Relaxed structures: PtS2 on Mo0.25W0.75S2

In the stack, the two sheets are strained by up to about 3% to share a cell.

The stack (Mo4Pt13S58W12), relaxed in r2SCAN+rVV10:
87
Lattice="12.7056 0 0 -6.3528 11.0033 0 0 0 23.0219" pbc="T T F"
S 0 1.836 7
S 3.176 1.834 7.003
S 6.353 1.836 7.001
S 9.529 1.834 7.003
S -1.587 4.584 7.001
S 1.587 4.584 7.001
S 4.766 4.584 7.001
S 7.939 4.584 7.001
S -3.176 7.338 7
S 0 7.336 7.003
S 3.177 7.337 7
S 6.353 7.335 7.002
S -4.763 10.085 6.999
S -1.59 10.086 7
S 1.59 10.085 7
S 4.763 10.085 6.999
Mo -0.001 0 8.559
Mo 6.353 0 8.563
W -1.584 2.754 8.561
W 1.582 2.754 8.561
W 4.77 2.754 8.562
W 7.935 2.754 8.563
Mo -3.176 5.502 8.562
W 0 5.495 8.562
Mo 3.177 5.501 8.562
W 6.354 5.495 8.561
W -4.758 8.256 8.559
W -1.593 8.257 8.561
W 1.594 8.255 8.562
W 4.759 8.255 8.559
W -3.176 10.998 8.56
W 3.176 10.996 8.561
S -0.003 1.835 10.12
S 3.173 1.835 10.119
S 6.352 1.836 10.126
S 9.528 1.832 10.12
S -1.587 4.584 10.126
S 1.585 4.583 10.126
S 4.768 4.584 10.125
S 7.941 4.584 10.125
S -3.175 7.341 10.122
S 0.001 7.336 10.123
S 3.179 7.336 10.123
S 6.357 7.336 10.115
S -4.764 10.087 10.116
S -1.591 10.087 10.123
S 1.591 10.083 10.124
S 4.763 10.082 10.117
S 7.639 0.454 13.528
S 4.222 1.299 13.529
S 0.803 2.147 13.531
S 10.084 2.992 13.529
S 6.662 3.837 13.527
S 3.242 4.685 13.528
S -0.178 5.531 13.526
S -3.601 6.374 13.529
S 5.683 7.222 13.533
S 2.262 8.073 13.529
S -1.155 8.913 13.529
S -4.575 9.76 13.535
S 4.708 10.611 13.533
Pt 0.31 0.171 14.776
Pt 9.594 1.017 14.776
Pt 6.174 1.862 14.776
Pt 2.754 2.709 14.776
Pt -0.668 3.557 14.775
Pt 8.617 4.402 14.776
Pt 5.196 5.248 14.776
Pt 1.775 6.095 14.774
Pt -1.644 6.941 14.775
Pt 7.64 7.787 14.777
Pt 4.219 8.633 14.776
Pt 0.799 9.481 14.775
Pt -2.621 10.327 14.776
S 2.265 0.734 16.023
S 11.549 1.58 16.023
S 8.128 2.427 16.023
S 4.709 3.272 16.024
S 1.287 4.12 16.023
S -2.133 4.965 16.023
S 7.151 5.812 16.024
S 3.73 6.659 16.023
S 0.309 7.506 16.023
S -3.11 8.352 16.023
S 6.174 9.199 16.023
S 2.753 10.045 16.023
S -0.668 10.892 16.024
